Relaxed structures from a DFT study of Cl substituting for Al at the coincidence interface of RhAl(110) with O-terminated α-quartz SiO2(0001)

They can include metastable forms and reference structures, such as a clean host or a free molecule. Learned potentials proposed many of the starting structures, and made any amorphous part.

A periodic cell (Al60ClO72Rh61Si30), relaxed in r2SCAN with the first 38 atoms held:
224
Lattice="0 8.4245 0 -14.8926 0 0 0.5693 0.2004 23.4122" pbc="T T T"
Al -10.177 3.389 0.026
Al -4.3 7.672 0.021
Rh -2.67 1.131 0.125
Al -13.15 7.569 0.123
Rh -14.691 1.071 0.217
Rh -8.863 1.084 0.192
Rh -11.723 1.167 0.22
Rh -5.828 1.233 0.186
Rh -11.788 5.259 0.218
Rh -14.634 5.407 0.199
Rh -8.808 5.444 0.193
Rh -5.75 5.397 0.224
Rh -2.781 5.425 0.198
Si -7.641 7.001 20.704
Si -2.621 7.114 20.727
Si -10.2 2.523 20.787
Si -0.187 2.791 20.788
Si -5.125 2.963 20.756
Si -12.622 6.789 20.821
O -1.437 8.027 21.31
O -3.936 3.695 21.536
O -11.61 2.44 21.59
O -14.025 6.661 21.62
O -8.972 6.839 21.62
O -6.437 7.47 21.654
O -1.427 2.673 21.831
O -6.325 2.757 21.832
O -9.073 2.814 21.922
O -14.063 3.468 21.922
O -3.625 6.866 21.979
O -11.574 7.216 22.04
Al -0.347 7.653 22.608
Al -12.498 3.417 22.828
Al -9.851 7.687 22.899
Al -3.614 3.521 23.243
Al -6.742 3.625 23.315
Al -0.682 3.595 23.274
Al -6.664 7.776 23.361
Al -1.288 1.247 2.145
Al -7.28 1.264 2.132
Al -4.253 1.273 2.081
Rh -2.767 3.345 2.112
Rh -14.697 3.372 2.134
Rh -8.723 3.376 2.149
Rh -5.754 3.372 2.146
Al -7.256 5.486 2.121
Al -4.259 5.472 2.148
Al -1.296 5.477 2.116
Al -13.211 1.267 2.17
Al -10.233 1.256 2.172
Rh -11.72 3.35 2.18
Al -13.206 5.457 2.192
Al -10.24 5.482 2.159
Rh -14.708 7.548 2.192
Rh -11.693 7.573 2.181
Rh -8.737 7.585 2.175
Rh -5.755 7.599 2.152
Rh -2.785 7.601 2.164
Rh -5.752 1.272 4.238
Al -13.218 3.372 4.221
Al -10.239 3.378 4.208
Al -7.232 3.382 4.207
Al -4.263 3.371 4.186
Al -1.286 3.373 4.192
Rh -5.754 5.495 4.238
Rh -2.774 5.476 4.246
Al -13.208 7.586 4.217
Al -10.22 7.592 4.232
Al -7.259 7.595 4.198
Al -4.252 7.597 4.201
Al -1.3 7.585 4.229
Rh -14.698 1.266 4.263
Rh -11.722 1.273 4.282
Rh -8.739 1.297 4.265
Rh -2.779 1.284 4.257
Rh -14.704 5.483 4.277
Rh -11.721 5.488 4.275
Rh -8.738 5.481 4.251
Rh -14.706 3.389 6.329
Rh -11.728 3.396 6.328
Rh -8.748 3.407 6.309
Rh -5.75 3.396 6.294
Rh -2.785 3.383 6.313
Al -7.249 5.501 6.334
Al -4.255 5.486 6.343
Rh -14.695 7.598 6.333
Rh -11.725 7.603 6.338
Rh -8.739 7.609 6.296
Rh -5.759 7.586 6.289
Rh -2.777 7.6 6.331
Al -13.213 1.279 6.381
Al -10.232 1.283 6.375
Al -7.233 1.283 6.353
Al -4.273 1.283 6.359
Al -1.293 1.279 6.378
Al -13.215 5.498 6.38
Al -10.242 5.503 6.354
Al -1.298 5.489 6.377
Rh -14.682 1.274 8.441
Rh -11.723 1.297 8.42
Rh -8.761 1.291 8.383
Rh -5.725 1.282 8.38
Rh -2.773 1.298 8.428
Al -7.257 3.347 8.363
Al -13.227 3.395 8.435
Al -10.252 3.4 8.423
Al -1.315 3.376 8.448
Rh -5.766 5.492 8.388
Rh -2.793 5.486 8.415
Rh 0.197 5.519 8.434
Rh -8.744 5.553 8.37
Al -4.303 7.6 8.397
Al -7.261 7.657 8.41
Al -4.27 3.387 8.474
Rh -11.724 5.502 8.453
Al -13.208 7.614 8.478
Al -10.233 7.622 8.451
Al -1.256 7.628 8.474
Rh -8.715 3.448 10.322
Rh -5.78 7.714 10.341
Rh -11.745 3.299 10.379
Rh -5.849 3.369 10.368
Rh 0.134 3.414 10.367
Al -7.281 5.442 10.441
Rh -2.786 7.503 10.375
Rh -8.733 7.62 10.4
Rh -11.719 7.651 10.409
Rh -2.787 3.446 10.488
Rh 0.225 7.506 10.511
Al -10.178 5.497 10.637
Rh -1.379 1.246 10.723
Al -10.185 1.364 10.677
Al -13.21 5.469 10.702
Al -4.322 5.515 10.677
Al -4.126 1.233 10.78
Al -13.272 1.295 10.756
Al -1.298 5.472 10.764
O -7.025 6.492 11.853
O -9.235 0.629 12.001
O -12.606 4.532 12.117
O -10.466 5.899 12.34
Cl -7.524 3.566 12.373
O -13.325 1.62 12.48
O -4.679 1.612 12.51
O -4.856 5.237 12.484
O -1.357 5.708 12.609
Al -1.682 7.542 12.652
O 0.017 7.984 12.771
Al -4.468 3.455 12.853
O -2.716 3.528 12.911
Si -6.05 6.183 13.131
Si -11.478 4.988 13.219
O -5.275 7.57 13.399
Si -8.618 0.646 13.507
O -7.056 1.065 13.474
Si -13.917 0.614 13.57
Si -5.496 0.71 13.636
Si -1.777 4.575 13.721
O -10.643 3.794 13.92
O -2.563 7.81 14.1
O -8.604 7.614 14.172
O -0.465 3.83 14.291
O -12.705 8.253 14.305
O -9.557 1.54 14.445
O -5.198 3.567 14.387
O -12.285 5.69 14.42
O -6.894 5.732 14.439
O 0.086 1.307 14.731
O -2.511 5.335 14.943
O -4.924 1.112 15.082
Si -10.301 2.784 15.129
Si -7.83 6.764 15.302
Si -12.653 6.98 15.292
Si -0.333 2.688 15.437
Si -2.769 6.893 15.397
Si -5.317 2.601 15.635
O -11.676 2.376 15.887
O -14.092 6.775 15.995
O -6.835 2.479 16.137
O -4.237 6.926 16.052
O -1.769 2.509 16.151
O -9.047 6.204 16.199
O -9.316 3.359 16.279
O -6.805 7.57 16.266
O -11.536 7.188 16.425
O -14.116 3.124 16.528
O -1.713 7.347 16.545
O -4.311 3.085 16.785
Si -12.634 2.843 17.102
Si -7.96 3.066 17.109
Si -5.402 7.36 17.075
Si -10.128 6.943 17.154
Si -0.246 7.156 17.164
Si -2.806 2.924 17.32
O -9.624 8.401 17.621
O -7.435 4.455 17.714
O -5.052 0.329 17.826
O -12.082 4.198 17.794
O -2.375 4.339 17.963
O 0.217 8.493 17.952
O -0.284 5.959 18.245
O -5.56 6.184 18.177
O -12.667 1.702 18.252
O -8.173 2.016 18.317
O -2.835 1.742 18.424
O -10.32 6.023 18.466
Si -6.434 5.007 18.847
Si -8.878 0.684 18.864
Si -13.637 0.675 19.029
Si -4.003 0.761 18.984
Si -11.214 4.806 19.012
Si -1.31 4.969 18.989
O -5.522 3.827 19.444
O -3.321 7.818 19.474
O -7.829 8.075 19.503
O -0.397 3.765 19.554
O -10.26 3.701 19.681
O -12.721 7.937 19.694
O -9.919 1.119 20.034
O -7.333 5.562 20.061
O 0.462 1.429 20.225
O -4.739 1.481 20.218
O -12.2 5.384 20.17
O -2.054 5.688 20.213

A periodic cell (Al61O72Rh61Si30), relaxed in r2SCAN with the first 38 atoms held:
224
Lattice="0 8.4245 0 -14.8926 0 0 0.5693 0.2004 23.4122" pbc="T T T"
Al -10.177 3.389 0.026
Al -4.3 7.672 0.021
Rh -2.67 1.131 0.125
Al -13.15 7.569 0.123
Rh -14.691 1.071 0.217
Rh -8.863 1.084 0.192
Rh -11.723 1.167 0.22
Rh -5.828 1.233 0.186
Rh -11.788 5.259 0.218
Rh -14.634 5.407 0.199
Rh -8.808 5.444 0.193
Rh -5.75 5.397 0.224
Rh -2.781 5.425 0.198
Si -7.641 7.001 20.704
Si -2.621 7.114 20.727
Si -10.2 2.523 20.787
Si -0.187 2.791 20.788
Si -5.125 2.963 20.756
Si -12.622 6.789 20.821
O -1.437 8.027 21.31
O -3.936 3.695 21.536
O -11.61 2.44 21.59
O -14.025 6.661 21.62
O -8.972 6.839 21.62
O -6.437 7.47 21.654
O -1.427 2.673 21.831
O -6.325 2.757 21.832
O -9.073 2.814 21.922
O -14.063 3.468 21.922
O -3.625 6.866 21.979
O -11.574 7.216 22.04
Al -0.347 7.653 22.608
Al -12.498 3.417 22.828
Al -9.851 7.687 22.899
Al -3.614 3.521 23.243
Al -6.742 3.625 23.315
Al -0.682 3.595 23.274
Al -6.664 7.776 23.361
Al -7.275 1.272 2.13
Al -4.25 1.28 2.078
Al -1.284 1.253 2.142
Rh -14.691 3.376 2.13
Rh -2.765 3.352 2.114
Al -7.252 5.494 2.124
Al -1.293 5.483 2.115
Al -13.206 1.274 2.167
Al -10.229 1.263 2.17
Rh -11.711 3.358 2.183
Rh -8.717 3.385 2.155
Rh -5.753 3.38 2.151
Al -13.201 5.463 2.192
Al -10.234 5.49 2.162
Al -4.257 5.479 2.15
Rh -14.703 7.553 2.19
Rh -11.685 7.577 2.181
Rh -8.731 7.592 2.179
Rh -5.752 7.606 2.156
Rh -2.783 7.607 2.163
Rh -5.749 1.285 4.241
Al -13.207 3.381 4.22
Al -10.229 3.39 4.214
Al -7.225 3.394 4.216
Al -4.26 3.381 4.191
Al -1.275 3.382 4.184
Rh -2.77 5.484 4.245
Al -13.201 7.593 4.21
Al -10.208 7.6 4.237
Al -7.253 7.605 4.205
Al -4.247 7.606 4.201
Al -1.294 7.591 4.224
Rh -14.689 1.275 4.258
Rh -11.712 1.282 4.279
Rh -8.731 1.305 4.266
Rh -2.772 1.292 4.251
Rh -14.696 5.49 4.274
Rh -11.71 5.498 4.277
Rh -8.726 5.496 4.264
Rh -5.75 5.506 4.252
Al -4.261 1.294 6.346
Rh -14.693 3.398 6.325
Rh -11.713 3.409 6.33
Rh -8.735 3.416 6.323
Rh -5.743 3.407 6.324
Rh -2.768 3.393 6.302
Rh -14.682 7.609 6.324
Rh -11.715 7.616 6.333
Rh -8.727 7.625 6.325
Rh -5.754 7.613 6.305
Rh -2.771 7.604 6.323
Al -13.198 1.292 6.375
Al -10.226 1.302 6.367
Al -7.23 1.302 6.353
Al -1.28 1.286 6.363
Al -13.203 5.506 6.38
Al -10.226 5.511 6.365
Al -7.239 5.513 6.36
Al -4.251 5.499 6.352
Al -1.286 5.498 6.374
Rh -14.665 1.283 8.43
Rh -11.696 1.321 8.422
Rh -8.726 1.311 8.401
Rh -5.744 1.299 8.409
Rh -2.77 1.285 8.406
Al -13.21 3.41 8.434
Al -10.221 3.416 8.444
Al -7.259 3.417 8.394
Al -4.218 3.398 8.43
Al -1.299 3.38 8.436
Rh -14.682 5.528 8.43
Rh -11.709 5.507 8.447
Rh -8.741 5.548 8.414
Rh -5.744 5.518 8.424
Rh -2.777 5.496 8.41
Al -10.247 7.636 8.424
Al -7.223 7.632 8.432
Al -4.296 7.612 8.399
Al -13.205 7.62 8.469
Al -1.232 7.631 8.45
Rh -5.723 3.384 10.335
Rh -8.753 7.634 10.347
Rh -11.728 3.331 10.392
Rh -8.714 3.387 10.37
Rh 0.148 3.433 10.358
Rh -2.759 7.519 10.353
Rh -11.727 7.635 10.382
Rh -5.733 7.676 10.414
Rh -2.767 3.468 10.475
Al -7.271 5.544 10.499
Rh 0.212 7.509 10.51
Al -7.233 1.336 10.629
Al -4.08 1.243 10.713
Al -13.263 1.304 10.729
Rh -1.361 1.268 10.694
Al -10.234 1.354 10.707
Al -13.203 5.487 10.733
Al -10.198 5.541 10.713
Al -4.258 5.548 10.771
Al -1.282 5.478 10.793
O -9.607 0.506 12.164
O -12.617 4.534 12.153
O -7.318 5.44 12.234
O -10.442 5.854 12.437
O -13.295 1.581 12.46
O -4.615 1.551 12.458
O -4.743 5.232 12.598
O -1.378 5.702 12.648
Al -1.762 7.529 12.639
O -7.209 1.262 12.829
Al -4.385 3.41 12.819
O -0.082 8.041 12.759
O -5.707 7.535 12.882
O -2.663 3.459 13.045
Si -6.134 5.943 13.18
Si -5.7 0.673 13.318
Si -11.482 4.941 13.266
Si -13.929 0.594 13.542
Si -8.679 0.687 13.456
Si -1.755 4.577 13.78
O -10.659 3.701 13.915
O -2.723 7.78 14.05
O -5.401 3.392 14.203
O -8.2 7.772 14.175
O -12.748 8.153 14.239
O -0.41 3.885 14.341
O -12.257 5.609 14.514
O -9.408 1.568 14.564
O 0.144 1.329 14.727
O -6.691 5.789 14.698
O -5.378 0.915 14.869
O -2.511 5.342 14.993
Si -10.28 2.781 15.177
Si -12.687 6.939 15.299
Si -0.279 2.701 15.441
Si -7.739 6.825 15.401
Si -2.823 6.904 15.391
Si -5.456 2.453 15.484
O -11.637 2.312 15.923
O -14.134 6.756 15.987
O -6.907 2.481 16.142
O -9.119 6.317 16.065
O -4.288 6.952 16.057
O -1.709 2.494 16.15
O -9.347 3.438 16.327
O -11.594 7.236 16.444
O -4.285 2.864 16.511
O -14.072 3.123 16.539
O -1.742 7.427 16.487
O -6.871 7.564 16.532
Si -12.605 2.814 17.121
Si -7.985 3.107 17.139
Si -10.161 6.982 17.122
Si -0.3 7.146 17.144
Si -2.841 2.874 17.231
Si -5.393 7.349 17.165
O -9.642 8.424 17.622
O -7.418 4.498 17.707
O -12.054 4.172 17.8
O -5.044 0.342 17.853
O -2.503 4.298 17.929
O 0.196 8.448 17.972
O -0.407 5.909 18.169
O -12.672 1.672 18.259
O -8.19 2.045 18.337
O -5.466 6.155 18.254
O -2.863 1.751 18.39
O -10.294 6.01 18.406
Si -8.881 0.691 18.866
Si -6.414 5.004 18.865
Si -13.654 0.655 19.032
Si -3.991 0.772 19.003
Si -11.187 4.811 19
Si -1.41 4.922 18.951
O -5.534 3.78 19.419
O -0.472 3.74 19.538
O -3.298 7.832 19.47
O -7.836 8.074 19.501
O -10.239 3.713 19.689
O -12.724 7.932 19.695
O -9.925 1.118 20.036
O -12.177 5.399 20.149
O -7.32 5.557 20.071
O 0.459 1.43 20.221
O -4.716 1.477 20.247
O -2.104 5.677 20.185

A periodic cell (Al60ClO72Rh61Si30), relaxed in r2SCAN with the first 38 atoms held:
224
Lattice="0 8.4245 0 -14.8926 0 0 0.5693 0.2004 23.4122" pbc="T T T"
Al -10.177 3.389 0.026
Al -4.3 7.672 0.021
Rh -2.67 1.131 0.125
Al -13.15 7.569 0.123
Rh -14.691 1.071 0.217
Rh -8.863 1.084 0.192
Rh -11.723 1.167 0.22
Rh -5.828 1.233 0.186
Rh -11.788 5.259 0.218
Rh -14.634 5.407 0.199
Rh -8.808 5.444 0.193
Rh -5.75 5.397 0.224
Rh -2.781 5.425 0.198
Si -7.641 7.001 20.704
Si -2.621 7.114 20.727
Si -10.2 2.523 20.787
Si -0.187 2.791 20.788
Si -5.125 2.963 20.756
Si -12.622 6.789 20.821
O -1.437 8.027 21.31
O -3.936 3.695 21.536
O -11.61 2.44 21.59
O -14.025 6.661 21.62
O -8.972 6.839 21.62
O -6.437 7.47 21.654
O -1.427 2.673 21.831
O -6.325 2.757 21.832
O -9.073 2.814 21.922
O -14.063 3.468 21.922
O -3.625 6.866 21.979
O -11.574 7.216 22.04
Al -0.347 7.653 22.608
Al -12.498 3.417 22.828
Al -9.851 7.687 22.899
Al -3.614 3.521 23.243
Al -6.742 3.625 23.315
Al -0.682 3.595 23.274
Al -6.664 7.776 23.361
Al -1.29 1.233 2.143
Al -7.278 1.253 2.137
Al -4.259 1.263 2.084
Rh -2.772 3.333 2.112
Rh -14.695 3.359 2.131
Al -7.255 5.476 2.13
Al -1.299 5.463 2.118
Al -10.229 1.241 2.175
Al -13.206 1.252 2.171
Rh -11.711 3.338 2.183
Rh -8.72 3.367 2.159
Rh -5.76 3.365 2.158
Al -13.2 5.441 2.194
Al -10.234 5.468 2.167
Al -4.266 5.46 2.154
Rh -14.707 7.533 2.187
Rh -11.684 7.556 2.181
Rh -8.732 7.574 2.185
Rh -5.759 7.59 2.16
Rh -2.793 7.59 2.164
Al -13.207 3.347 4.221
Al -10.23 3.356 4.225
Al -7.238 3.363 4.229
Al -4.271 3.355 4.201
Al -1.285 3.354 4.189
Rh -2.783 5.454 4.242
Al -13.202 7.56 4.206
Al -10.205 7.566 4.246
Al -7.258 7.576 4.222
Al -4.266 7.578 4.208
Al -1.306 7.561 4.22
Rh -14.696 1.241 4.252
Rh -11.711 1.247 4.281
Rh -8.734 1.271 4.28
Rh -5.76 1.259 4.256
Rh -2.787 1.267 4.25
Rh -14.701 5.458 4.275
Rh -11.71 5.459 4.283
Rh -8.729 5.464 4.277
Rh -5.762 5.478 4.266
Rh -14.695 3.345 6.316
Rh -11.712 3.344 6.333
Rh -8.74 3.367 6.347
Rh -5.765 3.367 6.34
Rh -2.787 3.358 6.307
Rh -14.691 7.574 6.314
Rh -11.714 7.568 6.321
Rh -5.771 7.576 6.333
Rh -2.796 7.57 6.304
Al -13.21 1.247 6.37
Al -10.215 1.251 6.392
Al -7.244 1.254 6.39
Al -4.284 1.253 6.368
Al -1.297 1.25 6.352
Al -13.203 5.452 6.374
Al -10.222 5.458 6.388
Al -7.248 5.472 6.393
Al -4.275 5.465 6.367
Al -1.305 5.456 6.365
Rh -8.73 7.579 6.353
Rh -11.72 1.244 8.406
Rh -2.767 1.223 8.396
Rh 0.204 1.244 8.44
Al -1.282 3.331 8.422
Al -7.273 3.362 8.44
Al -4.276 3.351 8.422
Rh -11.68 5.432 8.414
Rh -8.73 5.482 8.444
Rh -2.802 5.468 8.395
Rh 0.182 5.452 8.366
Al -13.193 7.538 8.426
Al -10.248 7.569 8.45
Al -4.326 7.568 8.441
Al -1.268 7.573 8.396
Rh -8.735 1.247 8.465
Rh -5.765 1.242 8.451
Al -10.243 3.341 8.501
Al -13.186 3.361 8.461
Rh -5.766 5.483 8.471
Al -7.241 7.585 8.521
Rh -2.752 7.507 10.345
Rh -8.732 3.332 10.405
Rh -5.751 3.294 10.388
Rh -2.83 3.404 10.37
Rh 0.19 3.472 10.393
Rh 0.2 7.446 10.369
Rh -8.803 7.503 10.417
Rh -11.773 7.578 10.38
Rh -11.779 3.202 10.51
Rh -5.732 7.592 10.54
Al -13.281 1.209 10.653
Al -4.091 1.208 10.709
Al -10.304 1.258 10.666
Rh -1.316 1.272 10.725
Al -10.27 5.4 10.685
Al -7.286 5.538 10.657
Al -7.205 1.249 10.883
Al -1.479 5.406 10.868
Al -4.295 5.509 10.854
Cl -13.962 5.52 11.502
O -9.818 0.332 12.114
O -14.138 1.169 12.186
O -7.188 4.705 12.228
O -10.769 5.804 12.305
O -4.2 1.42 12.546
O -12.166 3.556 12.496
O -7.572 1.493 12.601
Al -1.923 7.483 12.629
Al -4.076 3.251 12.663
O -4.661 5.086 12.652
O -1.702 5.643 12.695
O -5.593 7.613 12.769
Si -8.778 0.696 13.327
Si -11.445 4.727 13.322
Si -6.125 4.858 13.415
Si -4.652 0.187 13.531
O -2.657 3.349 13.617
O -0.569 7.866 13.587
Si -14.247 0.471 13.654
O -5.526 3.374 14.005
Si -1.784 4.624 13.976
O -8.219 7.769 14.023
O -3.192 7.814 14.01
O -12.89 8.11 14.1
O -10.279 4.056 14.253
O -12.432 5.514 14.366
O -9.577 1.519 14.465
O -0.348 4.12 14.501
O -6.783 5.609 14.671
O 0.323 1.568 14.782
O -5.085 0.955 14.892
O -2.482 5.519 15.131
Si -10.239 2.777 15.222
Si -7.739 6.827 15.226
Si -12.717 6.882 15.158
Si -5.431 2.448 15.395
Si -0.221 2.865 15.524
Si -2.869 7.026 15.494
O -11.703 2.414 15.835
O -9.051 6.323 16.023
O -14.088 6.77 16.019
O -6.871 2.463 16.056
O -1.669 2.582 16.189
O -4.269 7.024 16.229
O -11.527 7.192 16.216
O -4.279 3.048 16.345
O -6.833 7.594 16.323
O -1.687 7.686 16.358
O -9.345 3.172 16.507
O -14.082 3.234 16.696
Si -10.148 6.984 17.017
Si -12.583 2.844 17.122
Si -0.303 7.211 17.093
Si -2.885 2.918 17.182
Si -7.911 2.983 17.176
Si -5.504 7.385 17.202
O -9.669 8.435 17.572
O -7.417 4.402 17.731
O -11.994 4.164 17.823
O -5.21 0.356 17.947
O -2.592 4.285 17.994
O 0.199 8.46 17.987
O -0.574 5.952 18.063
O -12.625 1.648 18.217
O -3 1.72 18.251
O -10.3 6.041 18.332
O -5.601 6.176 18.256
O -7.999 1.908 18.369
Si -8.884 0.648 18.835
Si -1.449 4.927 18.945
Si -6.46 4.973 18.892
Si -13.625 0.67 19.015
Si -4.052 0.759 19.003
Si -11.136 4.837 18.995
O -5.517 3.782 19.417
O -0.482 3.771 19.548
O -3.307 7.837 19.46
O -7.877 7.988 19.455
O -10.195 3.745 19.715
O -12.721 7.941 19.702
O -9.912 1.138 19.997
O -12.141 5.418 20.141
O -7.335 5.522 20.118
O 0.48 1.456 20.195
O -2.103 5.681 20.2
O -4.688 1.477 20.282

A slab (Al60ClO72Rh61Si30, net moment 1.9 μB), relaxed in r2SCAN with the first 38 atoms held:
224
Lattice="0 8.4245 0 -14.8926 0 0 0 0 36.87" pbc="T T F"
Si -5.125 2.963 15.341
Si -7.641 7.001 15.289
Si -2.621 7.114 15.312
Si -10.2 2.523 15.372
Si -0.187 2.791 15.373
Si -12.622 6.789 15.406
O -1.437 8.027 15.895
O -3.936 3.695 16.121
O -11.61 2.44 16.175
O -14.025 6.661 16.205
O -8.972 6.839 16.205
O -6.437 7.47 16.239
O -1.427 2.673 16.416
O -6.325 2.757 16.416
O -9.073 2.814 16.507
O -14.063 3.468 16.507
O -3.625 6.866 16.564
O -11.574 7.216 16.624
Al -0.347 7.653 17.193
Al -12.498 3.417 17.413
Al -9.851 7.687 17.483
Al -3.614 3.521 17.828
Al -6.742 3.625 17.899
Al -0.682 3.595 17.859
Al -6.664 7.776 17.946
Al -9.608 3.59 18.023
Al -3.731 7.873 18.018
Rh -2.101 1.332 18.122
Al -12.581 7.77 18.12
Rh -14.122 1.272 18.214
Rh -8.294 1.284 18.189
Rh -11.154 1.368 18.217
Rh -5.258 1.433 18.183
Rh -11.219 5.459 18.215
Rh -14.065 5.607 18.196
Rh -8.239 5.644 18.19
Rh -5.18 5.597 18.221
Rh -2.212 5.625 18.195
O -2.75 1.037 6.5
O -8.44 1.499 6.645
O -6.133 5.411 6.629
O -11.154 5.581 6.606
O -4.103 1.056 6.682
O -13.623 1.513 6.816
O -1.944 4.702 6.779
O -10.154 6.409 7.566
O -5.232 6.356 7.578
O -12.614 2.353 7.75
O -7.538 2.223 7.769
Si -8.527 0.997 8.18
Si -3.429 1.279 8.244
Si -11.075 5.219 8.18
Si -6.108 5.15 8.224
Si -2.045 4.264 8.332
Si -13.467 1.124 8.383
O -2.779 2.786 8.406
O -10.401 3.881 8.716
O -7.963 8.015 8.658
O -12.765 8.184 8.82
O -2.747 8.321 8.808
O -5.371 3.909 8.883
O -9.788 1.351 9.119
O -0.624 3.973 9.095
O -2.641 5.585 9.11
O -4.755 1.387 9.22
O -7.346 5.526 9.182
O -12.265 5.624 9.19
O -14.658 1.446 9.415
Si -10.3 2.715 9.815
Si -7.878 6.906 9.822
Si -2.874 7.041 9.807
Si -12.751 6.986 9.907
Si -5.294 2.707 9.957
Si -0.334 2.789 10.14
O -11.738 2.402 10.496
O -9.327 6.581 10.476
O -14.214 6.782 10.521
O -4.344 6.965 10.496
O -6.757 2.419 10.594
O -1.681 2.394 10.93
O -9.271 3.175 10.969
O -1.808 7.322 11.014
O -6.887 7.452 10.974
O -4.26 3.161 11.122
O -11.75 7.338 11.13
O -14.118 3.273 11.21
Si -5.421 7.315 11.644
Si -12.656 2.884 11.743
Si -7.829 2.985 11.664
Si -10.259 7.104 11.69
Si -0.36 7.159 11.69
Si -2.863 2.932 11.886
O -9.689 0.086 12.223
O -7.355 4.411 12.238
O -5.077 0.289 12.391
O -12.022 4.199 12.415
O -14.748 0.049 12.514
O -2.445 4.347 12.542
O -12.723 1.697 12.84
O -0.383 5.97 12.783
O -5.463 6.132 12.751
O -7.978 1.952 12.901
O -10.267 6.045 12.927
O -3.006 1.811 13.031
Si -8.834 0.705 13.44
Si -6.4 4.995 13.406
Si -13.698 0.651 13.589
Si -4.081 0.746 13.585
Si -11.129 4.848 13.581
Si -1.36 4.96 13.559
O -5.506 3.806 14.016
O -0.426 3.776 14.144
O -3.324 7.839 14.069
O -7.843 8.046 14.074
O -10.203 3.737 14.289
O -12.768 7.931 14.273
O -9.878 1.15 14.602
O -7.311 5.573 14.606
O -12.121 5.423 14.739
O -14.468 1.421 14.796
O -4.812 1.446 14.835
O -2.077 5.683 14.8
Al -0.718 1.442 20.142
Al -6.706 1.46 20.133
Al -3.685 1.47 20.081
Rh -2.199 3.54 20.118
Rh -14.125 3.568 20.134
Al -6.683 5.681 20.123
Al -3.691 5.666 20.148
Al -0.727 5.672 20.112
Al -12.638 1.463 20.167
Al -9.659 1.451 20.171
Rh -11.141 3.546 20.187
Rh -8.149 3.574 20.157
Rh -5.185 3.568 20.158
Al -12.631 5.65 20.189
Al -9.665 5.677 20.16
Rh -14.135 7.743 20.19
Rh -11.118 7.768 20.183
Rh -8.161 7.78 20.184
Rh -5.186 7.796 20.159
Rh -2.22 7.799 20.169
Al -12.64 3.563 22.23
Al -9.657 3.569 22.229
Al -6.66 3.572 22.227
Al -3.694 3.564 22.208
Al -0.711 3.565 22.197
Rh -2.206 5.665 22.245
Al -12.633 7.777 22.218
Al -9.638 7.782 22.244
Al -6.683 7.788 22.221
Al -3.688 7.79 22.211
Al -0.728 7.777 22.228
Rh -14.124 1.459 22.256
Rh -11.144 1.462 22.285
Rh -8.162 1.482 22.274
Rh -5.181 1.464 22.255
Rh -2.21 1.479 22.262
Rh -14.13 5.672 22.27
Rh -11.139 5.678 22.277
Rh -8.158 5.673 22.271
Rh -5.186 5.689 22.256
Rh -14.128 3.577 24.34
Rh -5.184 3.579 24.339
Rh -2.206 3.58 24.338
Al -3.695 5.678 24.342
Rh -14.12 7.788 24.33
Rh -11.137 7.787 24.347
Rh -8.161 7.798 24.35
Rh -5.189 7.79 24.344
Rh -2.212 7.783 24.332
Al -12.641 1.472 24.366
Al -9.657 1.476 24.367
Al -6.658 1.476 24.364
Al -3.689 1.473 24.367
Al -0.726 1.47 24.356
Rh -11.142 3.582 24.351
Rh -8.159 3.578 24.356
Al -12.636 5.681 24.354
Al -9.645 5.681 24.363
Al -6.679 5.682 24.355
Al -0.717 5.678 24.356
Rh -14.13 1.462 26.412
Rh -11.143 1.476 26.425
Rh -8.163 1.477 26.42
Rh -5.175 1.487 26.444
Rh -2.203 1.462 26.443
Rh -14.106 5.697 26.404
Rh -11.138 5.685 26.418
Rh -8.167 5.688 26.426
Rh -5.195 5.674 26.403
Rh -2.21 5.681 26.398
Al -12.638 3.579 26.471
Al -9.654 3.581 26.486
Al -6.675 3.582 26.5
Al -3.69 3.573 26.471
Al -0.726 3.559 26.504
Al -12.613 7.796 26.452
Al -9.655 7.793 26.483
Al -6.677 7.793 26.474
Al -3.716 7.79 26.452
Al -0.713 7.806 26.463
Rh -11.151 3.565 28.473
Rh -8.178 3.576 28.488
Rh -5.164 3.644 28.495
Rh -14.1 3.674 28.456
Rh -2.269 3.726 28.498
Rh -14.104 7.708 28.466
Rh -2.195 7.698 28.468
Rh -11.149 7.805 28.472
Rh -8.166 7.794 28.475
Rh -5.208 7.818 28.459
Al -12.755 1.474 28.626
Al -9.663 1.47 28.619
Al -6.682 1.487 28.6
Al -12.596 5.683 28.645
Al -9.671 5.69 28.625
Al -6.675 5.689 28.628
Al -0.703 5.663 28.595
Al -3.744 5.765 28.581
Al -3.57 1.369 28.656
Rh -0.652 1.532 28.801
Al -0.707 8.173 30.325
Cl -3.574 2.793 30.491
